Relaxed structures: P-1 In4Sn3O12(001) on P63/mmc InSe(0001)

3 cells of In4Sn3O12(001) on 8 of InSe(0001), with [110] along [11-20]; the film is strained by +0.2% and −2.2% in the plane and +1.4% along its normal. The learned potential PET-MAD placed the film on the substrate, for up to three pairs of terminations. DFT then relaxed up to 6 Å on each side of the interface, with the rest of the substrate held and the rest of the film rigid, and the same atoms of each slab alone.

The strained slab of P-1 In4Sn3O12(001) alone (48 In, 144 O and 36 Sn atoms), relaxed in r2SCAN+rVV10:
228
Lattice="-8.0513 0 0 4.0256 -13.9452 0 0 0 38.4" pbc="T T F"
O 0.563 -12.573 7.371
O -4.685 -11.465 7.438
O -3.463 -7.925 7.371
O -0.659 -6.817 7.438
O 0.563 -3.276 7.371
O -4.685 -2.168 7.438
Sn -3.915 -9.704 7.896
Sn 0.111 -5.056 7.896
Sn -3.915 -0.407 7.896
O -2.144 -10.861 8.115
O -6.17 -6.213 8.115
O -2.144 -1.564 8.115
In -3.219 -12.654 8.394
In 0.807 -8.006 8.394
In -3.219 -3.357 8.393
O 2.129 -9.527 8.736
O -1.897 -4.878 8.736
O -5.922 -0.231 8.736
In 1.679 -11.733 8.94
In -2.346 -7.084 8.94
In -6.372 -2.436 8.94
O 3.165 -13.236 9.457
O -0.86 -8.588 9.457
O -4.886 -3.939 9.457
O -3.445 -9.404 9.874
O 0.581 -4.755 9.874
O -3.445 -0.107 9.874
Sn -1.644 -10.331 10.043
Sn -5.67 -5.682 10.043
Sn -1.644 -1.034 10.043
O 0.021 -11.411 10.299
O -4.004 -6.762 10.299
O 0.021 -2.114 10.299
O -2.667 -12.095 10.621
O 1.359 -7.446 10.621
O -2.667 -2.798 10.621
In -1.186 -13.656 10.89
In -5.211 -9.008 10.889
In -1.186 -4.359 10.89
O 2.567 -11.136 11.081
O -1.459 -6.487 11.081
O -5.485 -1.839 11.081
O -1.257 -9.598 11.94
O -5.282 -4.949 11.941
O -1.257 -0.301 11.941
Sn -4.228 -12.439 11.986
Sn -0.203 -7.79 11.986
Sn -4.228 -3.142 11.986
In 0.679 -11.154 12.389
In -3.346 -6.506 12.389
In -7.372 -1.857 12.389
O -2.728 -13.819 12.64
O -0.161 -13.103 12.633
O 1.297 -9.17 12.64
O -4.187 -8.455 12.633
O -2.729 -4.522 12.64
O -0.162 -3.806 12.633
O 2.334 -12.154 13.53
O -3.126 -11.455 13.514
O -1.692 -7.506 13.53
O 0.9 -6.806 13.514
O -5.717 -2.857 13.53
O -3.126 -2.158 13.514
In -2.534 -9.475 13.715
In -6.56 -4.826 13.715
In -2.534 -0.178 13.715
Sn -1.665 -12.825 14.177
Sn 2.36 -8.177 14.177
Sn -1.665 -3.528 14.177
O -0.519 -11.072 14.259
O -4.545 -6.424 14.259
O -0.519 -1.776 14.259
O -4.451 -9.539 15.02
O -0.426 -4.891 15.02
O -4.451 -0.243 15.02
In 3.295 -11.71 15.337
In -0.73 -7.061 15.337
In -4.756 -2.413 15.337
O -3.207 -13.26 15.498
O 0.819 -8.611 15.498
O -3.207 -3.963 15.498
O 2.185 -13.846 15.789
O -1.84 -9.197 15.789
O -5.866 -4.549 15.789
Sn -0.163 -10.295 16.161
Sn -4.188 -5.647 16.161
Sn -0.163 -0.999 16.161
O 1.576 -11.276 16.603
O -2.45 -6.628 16.603
O -6.475 -1.979 16.603
O -1.051 -12.028 16.708
O -5.077 -7.38 16.708
O -1.051 -2.732 16.708
In 0.409 -13.583 16.959
In -3.616 -8.935 16.959
In 0.409 -4.286 16.959
O -3.961 -11.091 17.264
O 0.065 -6.443 17.264
O -3.961 -1.794 17.264
In -2.604 -12.452 18.064
O 0.177 -9.582 18.106
In 1.422 -7.804 18.064
O -3.849 -4.934 18.106
In -2.604 -3.155 18.064
O -7.874 -0.285 18.106
Sn 2.332 -11.124 18.56
Sn -1.694 -6.476 18.56
Sn -5.719 -1.827 18.56
O -1.094 -13.864 18.728
O 1.572 -13.074 18.666
O -5.119 -9.215 18.728
O -2.454 -8.425 18.666
O -1.094 -4.567 18.728
O -6.48 -3.777 18.666
O -4.25 -12.133 19.726
O -1.588 -11.342 19.665
O -0.224 -7.485 19.726
O -5.614 -6.693 19.665
O -4.25 -2.836 19.726
O -1.589 -2.045 19.665
Sn -0.987 -9.433 19.832
Sn -5.013 -4.785 19.832
Sn -0.987 -0.136 19.832
In -0.081 -12.755 20.329
O 1.167 -10.979 20.287
In -4.106 -8.106 20.329
O -2.859 -6.33 20.287
In -0.081 -3.458 20.329
O -6.884 -1.682 20.287
O -2.749 -9.466 21.127
O 1.276 -4.818 21.127
O -2.749 -0.17 21.127
In -3.088 -11.624 21.434
In 0.937 -6.975 21.434
In -3.088 -2.327 21.434
O -1.632 -13.181 21.685
O 2.394 -8.532 21.685
O -1.632 -3.884 21.685
O 3.797 -13.932 21.788
O -0.229 -9.284 21.788
O -4.254 -4.635 21.788
Sn 1.507 -10.265 22.231
Sn -2.518 -5.617 22.231
Sn -6.544 -0.969 22.231
O 3.183 -11.366 22.603
O -0.842 -6.718 22.603
O -4.868 -2.07 22.603
O 0.528 -11.951 22.895
O -3.498 -7.303 22.895
O 0.528 -2.654 22.895
In 2.077 -13.5 23.052
In -1.949 -8.851 23.052
In -5.975 -4.203 23.052
O -2.253 -11.022 23.374
O 1.772 -6.374 23.374
O -2.253 -1.725 23.374
O 1.869 -9.49 24.134
O -2.157 -4.841 24.134
O -6.182 -0.193 24.134
Sn -1.012 -12.384 24.217
Sn -5.038 -7.735 24.217
Sn -1.012 -3.087 24.217
In -4.173 -11.084 24.676
In -0.147 -6.436 24.676
In -4.173 -1.788 24.676
O 0.448 -13.755 24.881
O 3.038 -13.056 24.859
O -3.578 -9.106 24.881
O -0.988 -8.408 24.859
O 0.448 -4.458 24.881
O -5.014 -3.759 24.859
O -2.53 -12.105 25.781
O 0.061 -11.406 25.765
O 1.495 -7.457 25.781
O -3.964 -6.757 25.765
O -2.53 -2.809 25.781
O 0.061 -2.109 25.765
In 0.67 -9.413 26.009
In -3.356 -4.764 26.009
In -7.381 -0.116 26.009
Sn 1.554 -12.78 26.413
Sn -2.471 -8.131 26.413
Sn -6.497 -3.483 26.413
O 2.609 -10.965 26.456
O -1.416 -6.317 26.456
O -5.442 -1.668 26.456
O -1.208 -9.433 27.316
O -5.234 -4.784 27.316
O -1.208 -0.136 27.316
In -1.489 -11.559 27.514
In -5.515 -6.911 27.514
In -1.489 -2.263 27.514
O -0.006 -13.117 27.784
O -4.032 -8.469 27.784
O -0.006 -3.82 27.784
O -2.695 -13.808 28.104
O 1.331 -9.16 28.104
O -2.695 -4.511 28.104
Sn -5.05 -10.237 28.355
Sn -1.024 -5.588 28.355
Sn -5.05 -0.94 28.355
O -3.252 -11.167 28.536
O 0.774 -6.519 28.536
O -3.252 -1.87 28.536
O 2.226 -11.985 28.948
O -1.8 -7.337 28.948
O -5.825 -2.688 28.948
In 3.71 -13.484 29.474
In -0.315 -8.836 29.474
In -4.341 -4.187 29.474
O -0.775 -11.037 29.676
O -4.801 -6.388 29.676
O -0.775 -1.74 29.676
In 0.554 -12.558 30.01
In -3.471 -7.909 30.01
In 0.554 -3.261 30.01
O -4.553 -9.701 30.291
O -0.527 -5.052 30.291
O -4.553 -0.404 30.291
Sn -2.783 -10.865 30.518
Sn 1.243 -6.216 30.518
Sn -2.783 -1.568 30.518
O 2.011 -13.746 30.97
O -3.219 -12.654 31.04
O -2.014 -9.097 30.97
O 0.807 -8.005 31.04
O -6.04 -4.449 30.97
O -3.219 -3.357 31.04

The interface (96 In, 144 O, 48 Se and 36 Sn atoms), relaxed in r2SCAN+rVV10:
324
Lattice="-8.0513 0 0 4.0256 -13.9452 0 0 0 64" pbc="T T F"
Se -4.019 -11.615 7.566
Se 0.006 -11.615 7.566
Se -2.007 -8.129 7.566
Se 2.019 -8.129 7.566
Se -4.019 -4.643 7.566
Se 0.006 -4.643 7.566
Se -6.032 -1.156 7.566
Se -2.006 -1.156 7.566
In -2.007 -12.775 8.835
In 2.019 -12.775 8.835
In -4.02 -9.289 8.835
In 0.006 -9.289 8.835
In -6.033 -5.803 8.835
In -2.007 -5.803 8.835
In -4.02 -2.317 8.835
In 0.006 -2.317 8.835
In -2.013 -12.783 11.633
In 2.013 -12.783 11.633
In -4.026 -9.297 11.633
In 0 -9.297 11.633
In -6.038 -5.81 11.633
In -2.013 -5.81 11.633
In -4.026 -2.324 11.633
In 0 -2.324 11.633
Se -4.026 -11.621 12.9
Se 0 -11.621 12.9
Se -2.013 -8.135 12.9
Se 2.013 -8.135 12.9
Se -4.026 -4.648 12.9
Se 0 -4.648 12.9
Se -6.038 -1.162 12.9
Se -2.013 -1.162 12.9
Se -2.013 -12.783 16.029
Se 2.013 -12.783 16.029
Se -4.026 -9.297 16.029
Se 0 -9.297 16.029
Se -6.038 -5.81 16.029
Se -2.013 -5.81 16.029
Se -4.026 -2.324 16.029
Se 0 -2.324 16.029
In -4.026 -11.621 17.297
In 0 -11.621 17.297
In -2.013 -8.135 17.297
In 2.013 -8.135 17.297
In -4.026 -4.648 17.297
In 0 -4.648 17.297
In -6.038 -1.162 17.297
In -2.013 -1.162 17.297
In -4.026 -11.621 20.088
In 0 -11.621 20.088
In -2.013 -8.135 20.088
In 2.013 -8.135 20.088
In -4.026 -4.648 20.088
In 0 -4.648 20.088
In -6.038 -1.162 20.088
In -2.013 -1.162 20.088
Se -2.013 -12.783 21.356
Se 2.013 -12.783 21.356
Se -4.026 -9.297 21.356
Se 0 -9.297 21.356
Se -6.038 -5.81 21.356
Se -2.013 -5.81 21.356
Se -4.026 -2.324 21.356
Se 0 -2.324 21.356
Se -4.026 -11.621 24.485
Se 0 -11.621 24.485
Se -2.013 -8.135 24.485
Se 2.013 -8.135 24.485
Se -4.026 -4.648 24.485
Se 0 -4.648 24.485
Se -6.038 -1.162 24.485
Se -2.013 -1.162 24.485
In -2.01 -12.775 25.692
In -4.041 -9.304 25.749
In 0.006 -9.302 25.735
In -4.025 -2.313 25.727
In 2.015 -12.788 25.768
In -6.04 -5.807 25.772
In -2.007 -5.804 25.78
In -0.006 -2.323 25.775
In -1.922 -12.774 28.407
In -0.016 -9.359 28.505
In -4.044 -2.211 28.487
In 2.01 -12.803 28.569
In -4.105 -9.299 28.562
In -6.095 -5.795 28.602
In -1.927 -5.805 28.6
In 0.002 -2.304 28.58
Se -3.924 -11.684 29.727
Se -2.045 -8.197 29.738
Se -3.996 -4.556 29.719
Se -6.043 -1.06 29.742
Se 0.007 -11.647 29.794
Se -2.038 -1.169 29.848
Se 1.919 -8.135 29.896
Se 0.014 -4.608 29.922
O 2.311 -11.614 32.018
O -5.663 -2.459 32.028
O -1.508 -6.743 32.169
In -4.16 -12.82 32.504
In -4.095 -3.65 32.536
O -0.3 -10.22 32.598
In -0.098 -8.162 32.571
O -4.31 -5.712 32.631
O -0.22 -0.954 32.563
O 0.276 -13.474 33.51
Sn 1.004 -11.578 33.493
O -3.709 -8.822 33.462
Sn -2.941 -6.942 33.541
Sn -6.993 -2.29 33.485
O 0.336 -4.176 33.558
O -2.529 -2.925 33.604
O -2.614 -12.2 33.673
O 1.428 -7.572 33.761
In -2.1 -10.198 33.969
In -6.086 -5.571 34.016
In -2.091 -0.913 33.95
O 2.783 -12.984 34.383
O -1.261 -8.313 34.43
O -5.18 -3.719 34.431
O -0.456 -11.303 35.038
O 2.127 -10.602 35.042
O -0.437 -1.991 35.025
O -5.904 -1.314 35.036
In -1.282 -13.27 35.052
In -5.254 -8.642 35.069
O -4.426 -6.696 35.071
O -1.874 -5.931 35.121
In -1.247 -3.96 35.056
O -3.23 -10.347 35.812
O 0.854 -5.721 35.847
O -3.184 -1.076 35.815
Sn -4.508 -11.924 35.9
Sn -0.462 -7.263 35.945
Sn -4.497 -2.616 35.938
O -3.189 -13.317 36.476
O 0.831 -8.681 36.499
O -3.176 -4.007 36.499
In 0.466 -10.826 36.829
In -3.539 -6.168 36.842
In -7.592 -1.535 36.828
O 2.002 -12.371 37.126
O -6.048 -3.064 37.142
O -0.628 -13.053 37.234
O -2.016 -7.73 37.154
O -0.614 -3.734 37.243
O -4.658 -8.412 37.255
Sn -2.982 -9.446 37.679
Sn 1.05 -4.792 37.68
Sn -2.978 -0.148 37.67
O -1.236 -10.441 38.101
O -5.262 -5.793 38.101
O -1.236 -1.145 38.101
O -3.863 -11.194 38.205
O 0.163 -6.545 38.205
O -3.863 -1.897 38.205
In -2.403 -12.748 38.456
In 1.623 -8.1 38.456
In -2.403 -3.451 38.456
O 1.279 -10.256 38.761
O -2.747 -5.608 38.761
O -6.773 -0.96 38.761
O 1.391 -13.396 39.603
In 2.635 -11.617 39.561
O -2.635 -8.747 39.603
In -1.39 -6.969 39.561
O -6.661 -4.099 39.603
In -5.416 -2.321 39.561
Sn -0.48 -10.289 40.057
Sn -4.506 -5.641 40.057
Sn -0.48 -0.993 40.057
O -3.906 -13.029 40.225
O -1.24 -12.239 40.163
O 0.12 -8.38 40.225
O -5.266 -7.591 40.163
O -3.906 -3.732 40.225
O -1.24 -2.942 40.163
O 0.989 -11.299 41.223
O -4.401 -10.507 41.162
O -3.036 -6.65 41.223
O -0.375 -5.859 41.162
O -7.062 -2.002 41.223
O -4.401 -1.21 41.162
Sn 0.226 -13.247 41.33
Sn -3.799 -8.599 41.33
Sn 0.226 -3.95 41.33
In -2.893 -11.92 41.826
O -1.645 -10.144 41.784
In 1.133 -7.272 41.826
O -5.671 -5.496 41.784
In -2.893 -2.623 41.826
O -1.645 -0.847 41.784
O -1.536 -13.28 42.624
O 2.49 -8.632 42.624
O -1.536 -3.983 42.624
In 2.151 -10.789 42.931
In -1.875 -6.141 42.931
In -5.9 -1.492 42.931
O -4.444 -12.346 43.182
O -0.418 -7.697 43.182
O -4.444 -3.049 43.182
O 0.985 -13.097 43.285
O -3.041 -8.449 43.285
O 0.985 -3.801 43.285
Sn -1.305 -9.431 43.728
Sn -5.33 -4.782 43.728
Sn -1.305 -0.134 43.728
O 0.371 -10.532 44.1
O -3.655 -5.883 44.1
O -7.68 -1.235 44.1
O -2.284 -11.116 44.393
O 1.741 -6.468 44.393
O -2.284 -1.82 44.393
In -0.735 -12.665 44.549
In -4.761 -8.017 44.549
In -0.735 -3.368 44.549
O -5.065 -10.187 44.871
O -1.04 -5.539 44.871
O -5.065 -0.89 44.871
O 3.082 -13.303 45.631
O -0.943 -8.655 45.631
O -4.969 -4.007 45.631
Sn -3.824 -11.549 45.715
Sn 0.201 -6.901 45.715
Sn -3.824 -2.252 45.715
In 1.067 -10.25 46.173
In -2.959 -5.601 46.173
In -6.985 -0.953 46.173
O -2.364 -12.92 46.378
O 0.225 -12.221 46.356
O 1.662 -8.272 46.378
O -3.8 -7.573 46.356
O -2.364 -3.623 46.378
O 0.225 -2.925 46.356
O 2.709 -11.271 47.278
O -2.751 -10.571 47.262
O -1.317 -6.622 47.278
O 1.275 -5.923 47.262
O -5.343 -1.974 47.278
O -2.751 -1.274 47.262
In 1.866 -13.239 47.463
In -2.16 -8.591 47.463
In -6.186 -3.943 47.463
Sn -1.291 -11.941 47.925
Sn -5.316 -7.293 47.925
Sn -1.291 -2.644 47.925
O -0.145 -10.189 48.007
O -4.17 -5.54 48.007
O -0.145 -0.892 48.007
O -0.051 -13.304 48.767
O -4.077 -8.656 48.767
O -0.051 -4.007 48.767
In -4.381 -10.826 49.085
In -0.356 -6.178 49.085
In -4.381 -1.529 49.085
O -2.832 -12.376 49.245
O 1.193 -7.728 49.245
O -2.832 -3.079 49.245
O 2.56 -12.962 49.536
O -1.466 -8.314 49.536
O -5.492 -3.665 49.536
Sn 0.212 -9.412 49.909
Sn -3.814 -4.763 49.909
Sn -7.839 -0.115 49.909
O 1.95 -10.392 50.351
O -2.075 -5.744 50.351
O -6.101 -1.096 50.351
O -0.676 -11.145 50.456
O -4.702 -6.496 50.456
O -0.676 -1.848 50.456
In 0.784 -12.699 50.707
In -3.242 -8.051 50.707
In 0.784 -3.402 50.707
O -3.576 -10.197 51.002
O 0.449 -5.549 51.002
O -3.576 -0.901 51.002
In -2.221 -11.562 51.832
In 1.805 -6.914 51.832
In -2.221 -2.265 51.832
O -3.493 -13.318 51.865
O 0.533 -8.67 51.865
O -3.493 -4.022 51.865
Sn 2.735 -10.256 52.259
Sn -1.291 -5.607 52.259
Sn -5.316 -0.959 52.259
O 1.942 -12.174 52.4
O -2.084 -7.525 52.4
O -6.11 -2.877 52.4
O -0.736 -12.993 52.531
O -4.762 -8.345 52.531
O -0.736 -3.696 52.531
O -1.15 -10.453 53.367
O -5.176 -5.805 53.367
O -1.15 -1.156 53.367
O -3.878 -11.232 53.466
O 0.148 -6.584 53.466
O -3.878 -1.935 53.466
Sn 3.384 -13.178 53.65
Sn -0.641 -8.53 53.65
Sn -4.667 -3.881 53.65
In 0.345 -11.849 54.046
O 1.624 -10.116 54.005
In -3.68 -7.2 54.046
O -2.402 -5.468 54.005
In 0.345 -2.552 54.046
O -6.427 -0.82 54.005
O 1.67 -13.236 54.86
O -2.356 -8.588 54.86
O -6.381 -3.939 54.86
In -2.841 -10.625 55.223
In 1.185 -5.976 55.223
In -2.841 -1.328 55.223
O -3.674 -12.975 55.518
O 0.352 -8.326 55.518
O -3.674 -3.678 55.518
O -1.148 -11.88 55.622
O -5.174 -7.232 55.622
O -1.148 -2.583 55.622
Sn -1.873 -13.748 55.664
Sn 2.153 -9.1 55.664
Sn -1.873 -4.452 55.664
O -4.499 -10.16 56.423
O -0.474 -5.511 56.423
O -4.499 -0.863 56.423

The strained slab of P-1 In4Sn3O12(001) alone (48 In, 144 O and 36 Sn atoms), relaxed in r2SCAN+rVV10:
228
Lattice="-8.0513 0 0 4.0256 -13.9452 0 0 0 38.4" pbc="T T F"
O 2.406 -11.613 7.014
O -1.619 -6.965 7.014
O -5.645 -2.316 7.014
In -4.16 -12.85 7.585
O -0.27 -10.258 7.57
In -0.134 -8.202 7.585
O -4.296 -5.61 7.571
In -4.159 -3.554 7.585
O -0.27 -0.961 7.57
O 0.316 -13.468 8.497
Sn 1.042 -11.576 8.452
O -3.709 -8.819 8.498
Sn -2.983 -6.928 8.452
O 0.316 -4.171 8.497
Sn -7.009 -2.279 8.452
O -2.556 -12.214 8.632
O 1.47 -7.565 8.633
O -2.556 -2.917 8.632
In -2.091 -10.208 8.966
In -6.116 -5.56 8.966
In -2.091 -0.911 8.966
O 2.799 -12.993 9.438
O -1.227 -8.345 9.438
O -5.252 -3.696 9.438
In -1.25 -13.269 10.034
O -0.435 -11.307 10.015
O 2.133 -10.59 10.032
In -5.276 -8.621 10.034
O -4.46 -6.659 10.015
O -1.892 -5.941 10.032
In -1.25 -3.972 10.034
O -0.434 -2.01 10.015
O -5.918 -1.294 10.032
O -3.207 -10.362 10.81
O 0.818 -5.713 10.81
O -3.207 -1.065 10.81
Sn -4.521 -11.9 10.939
Sn -0.495 -7.252 10.939
Sn -4.521 -2.604 10.939
O -3.203 -13.307 11.477
O 0.823 -8.659 11.477
O -3.203 -4.011 11.477
In 0.448 -10.81 11.808
In -3.577 -6.161 11.808
In -7.603 -1.513 11.808
O 1.979 -12.353 12.138
O -2.047 -7.704 12.138
O -6.072 -3.056 12.138
O -0.645 -13.045 12.222
O -4.67 -8.396 12.222
O -0.645 -3.748 12.222
Sn -2.998 -9.434 12.66
Sn 1.028 -4.786 12.66
Sn -2.998 -0.138 12.66
O -1.257 -10.435 13.083
O -5.283 -5.787 13.083
O -1.257 -1.138 13.083
O -3.884 -11.187 13.187
O 0.142 -6.539 13.187
O -3.884 -1.89 13.187
In -2.424 -12.742 13.438
In 1.602 -8.093 13.438
In -2.424 -3.445 13.438
O 1.258 -10.25 13.744
O -2.768 -5.601 13.744
O -6.794 -0.953 13.744
In 2.614 -11.611 14.543
In -1.412 -6.962 14.543
In -5.437 -2.314 14.543
O 1.37 -13.389 14.586
O -2.656 -8.741 14.586
O -6.682 -4.092 14.586
Sn -0.501 -10.283 15.04
Sn -4.527 -5.634 15.04
Sn -0.501 -0.986 15.04
O -1.262 -12.232 15.145
O -5.287 -7.584 15.145
O -1.262 -2.936 15.145
O -3.927 -13.022 15.208
O 0.099 -8.374 15.208
O -3.927 -3.725 15.208
O -4.422 -10.5 16.144
O -0.396 -5.852 16.144
O -4.422 -1.204 16.144
O 0.968 -11.292 16.205
O -3.057 -6.644 16.205
O -7.083 -1.995 16.205
Sn 0.205 -13.24 16.312
Sn -3.821 -8.592 16.312
Sn 0.205 -3.944 16.312
In -2.914 -11.914 16.808
O -1.666 -10.137 16.767
In 1.112 -7.265 16.808
O -5.692 -5.489 16.767
In -2.914 -2.617 16.808
O -1.666 -0.841 16.767
O -1.557 -13.273 17.607
O 2.469 -8.625 17.607
O -1.557 -3.977 17.607
In 2.13 -10.782 17.914
In -1.896 -6.134 17.914
In -5.921 -1.486 17.914
O -4.465 -12.339 18.165
O -0.439 -7.691 18.165
O -4.465 -3.042 18.165
O 0.964 -13.091 18.268
O -3.062 -8.442 18.268
O 0.964 -3.794 18.268
Sn -1.326 -9.424 18.71
Sn -5.351 -4.776 18.71
Sn -1.326 -0.127 18.71
O 0.35 -10.525 19.082
O -3.676 -5.877 19.082
O 0.35 -1.228 19.082
O -2.305 -11.11 19.375
O 1.72 -6.461 19.375
O -2.305 -1.813 19.375
In -0.756 -12.658 19.532
In -4.782 -8.01 19.532
In -0.756 -3.362 19.532
O -5.086 -10.181 19.854
O -1.061 -5.532 19.854
O -5.087 -0.884 19.854
O 3.061 -13.297 20.614
O -0.964 -8.648 20.614
O -4.99 -4 20.614
Sn -3.845 -11.543 20.697
Sn 0.18 -6.894 20.697
Sn -3.845 -2.246 20.697
In 1.045 -10.243 21.156
In -2.98 -5.595 21.156
In -7.006 -0.946 21.156
O 0.204 -12.215 21.339
O -3.821 -7.566 21.339
O 0.204 -2.918 21.339
O -2.385 -12.914 21.36
O 1.641 -8.265 21.36
O -2.385 -3.617 21.36
O -2.772 -10.564 22.245
O 1.254 -5.916 22.245
O -2.772 -1.268 22.245
O 2.688 -11.264 22.261
O -1.338 -6.616 22.261
O -5.364 -1.967 22.261
In 1.845 -13.233 22.445
In -2.181 -8.585 22.445
In -6.207 -3.936 22.445
Sn -1.312 -11.935 22.908
Sn -5.338 -7.286 22.908
Sn -1.312 -2.638 22.908
O -0.166 -10.182 22.989
O -4.192 -5.534 22.989
O -0.166 -0.885 22.989
O -0.072 -13.297 23.75
O -4.098 -8.649 23.75
O -0.072 -4.001 23.75
In -4.402 -10.82 24.068
In -0.377 -6.171 24.068
In -4.402 -1.523 24.068
O -2.854 -12.37 24.228
O 1.172 -7.721 24.228
O -2.853 -3.073 24.228
O 2.539 -12.956 24.519
O -1.487 -8.307 24.519
O -5.513 -3.659 24.519
Sn 0.191 -9.405 24.892
Sn -3.835 -4.757 24.892
Sn -7.86 -0.108 24.892
O 1.929 -10.386 25.334
O -2.096 -5.737 25.334
O -6.122 -1.089 25.334
O -0.698 -11.138 25.438
O -4.723 -6.49 25.438
O -0.698 -1.841 25.438
In 0.762 -12.693 25.689
In -3.263 -8.044 25.689
In 0.763 -3.396 25.689
O -3.597 -10.191 25.984
O 0.428 -5.542 25.984
O -3.597 -0.894 25.984
O -3.514 -13.312 26.848
In -2.242 -11.556 26.814
O 0.512 -8.663 26.848
In 1.784 -6.907 26.814
O -3.514 -4.015 26.848
In -2.242 -2.259 26.814
Sn 2.714 -10.249 27.241
Sn -1.312 -5.601 27.241
Sn -5.337 -0.952 27.241
O 1.921 -12.167 27.383
O -2.105 -7.519 27.383
O -6.131 -2.87 27.383
O -0.757 -12.986 27.514
O -4.783 -8.338 27.514
O -0.757 -3.69 27.514
O -1.171 -10.446 28.349
O -5.197 -5.798 28.349
O -1.171 -1.15 28.349
O -3.899 -11.226 28.448
O 0.127 -6.577 28.448
O -3.899 -1.929 28.448
Sn 3.363 -13.171 28.632
Sn -0.663 -8.523 28.632
Sn -4.688 -3.875 28.632
In 0.324 -11.842 29.029
O 1.603 -10.11 28.988
In -3.701 -7.194 29.029
O -2.423 -5.461 28.988
In 0.324 -2.545 29.029
O -6.448 -0.813 28.988
O 1.649 -13.23 29.842
O -2.377 -8.581 29.842
O -6.402 -3.933 29.842
In -2.862 -10.618 30.205
In 1.164 -5.97 30.205
In -2.862 -1.321 30.205
O -3.695 -12.968 30.5
O 0.331 -8.32 30.5
O -3.695 -3.671 30.5
Sn -1.894 -13.742 30.646
O -1.169 -11.873 30.604
Sn 2.131 -9.093 30.646
O -5.195 -7.225 30.604
Sn -1.894 -4.445 30.646
O -1.169 -2.577 30.604
O -4.52 -10.153 31.405
O -0.495 -5.505 31.405
O -4.52 -0.856 31.405
